Relaxed crystal structures

LaScSe3 (Cmcm), no spin, relaxed in r2SCAN+rVV10:
{"group": "Cmcm", "cell": {"a": 4.009, "b": 12.762, "c": 9.786}, "sites": [["La", "4c", 0, 0.7464, 0.25], ["Sc", "4a", 0, 0, 0], ["Se", "4c", 0, 0.0744, 0.25], ["Se", "8f", 0, 0.3608, 0.0568]]}

LaYSe3 (Pnma), no spin, relaxed in r2SCAN+rVV10:
{"group": "Pnma", "cell": {"a": 11.366, "b": 4.188, "c": 10.961}, "sites": [["Y", "4c", 0.9913, 0.25, 0.3128], ["La", "4c", 0.3041, 0.25, 0.501], ["Se", "4c", 0.043, 0.25, 0.867], ["Se", "4c", 0.8876, 0.25, 0.5553], ["Se", "4c", 0.2314, 0.25, 0.2048]]}

LaYSe3 (Pnma), relaxed in r2SCAN+rVV10:
{"group": "Pnma", "cell": {"a": 15.56, "b": 10.234, "c": 6.962}, "sites": [["La", "4c", 0.0722, 0.25, 0.5529], ["La", "4c", 0.8151, 0.25, 0.3668], ["Y", "8d", 0.1213, -0.0057, 0.0854], ["Se", "4c", 0.1445, 0.25, 0.9467], ["Se", "4c", 0.9002, 0.25, 0.7488], ["Se", "8d", 0.217, 0.0682, 0.415], ["Se", "8d", 0.9635, 0.0624, 0.2673]]}

LaLuSe3 (P21/m), relaxed in r2SCAN+rVV10:
{"group": "P2_1/m", "cell": {"a": 15.624, "b": 10.12, "c": 6.865, "beta": 98.82}, "sites": [["La", "2e", 0.9393, 0.25, 0.5126], ["La", "2e", 0.1962, 0.25, 0.4277], ["La", "2e", 0.6904, 0.25, 0.6171], ["La", "2e", 0.4464, 0.25, 0.9385], ["Lu", "2a", 0, 0, 0], ["Lu", "2d", 0.5, 0, 0.5], ["Lu", "4f", 0.2456, 0.9978, 0.9116], ["Se", "2e", 0.0242, 0.25, 0.156], ["Se", "2e", 0.2714, 0.25, 0.0585], ["Se", "2e", 0.7697, 0.25, 0.247], ["Se", "2e", 0.5198, 0.25, 0.3659], ["Se", "4f", 0.0889, 0.0607, 0.6831], ["Se", "4f", 0.3416, 0.0659, 0.617], ["Se", "4f", 0.8399, 0.0604, 0.7693], ["Se", "4f", 0.5921, 0.0641, 0.8651]]}

LaLuSe3 (Pnma), relaxed in r2SCAN+rVV10:
{"group": "Pnma", "cell": {"a": 11.268, "b": 4.156, "c": 10.852}, "sites": [["Lu", "4c", 0.9917, 0.25, 0.3128], ["La", "4c", 0.3031, 0.25, 0.4995], ["Se", "4c", 0.0417, 0.25, 0.8637], ["Se", "4c", 0.8906, 0.25, 0.5549], ["Se", "4c", 0.2316, 0.25, 0.2054]]}

LaLuSe3 (Pnma), relaxed in r2SCAN+rVV10:
{"group": "Pnma", "cell": {"a": 15.402, "b": 10.122, "c": 6.866}, "sites": [["La", "4c", 0.0717, 0.25, 0.553], ["La", "4c", 0.8149, 0.25, 0.3664], ["Lu", "8d", 0.1214, -0.0053, 0.0853], ["Se", "4c", 0.1414, 0.25, 0.9542], ["Se", "4c", 0.8984, 0.25, 0.7571], ["Se", "8d", 0.2172, 0.0644, 0.4159], ["Se", "8d", 0.964, 0.0595, 0.2644]]}
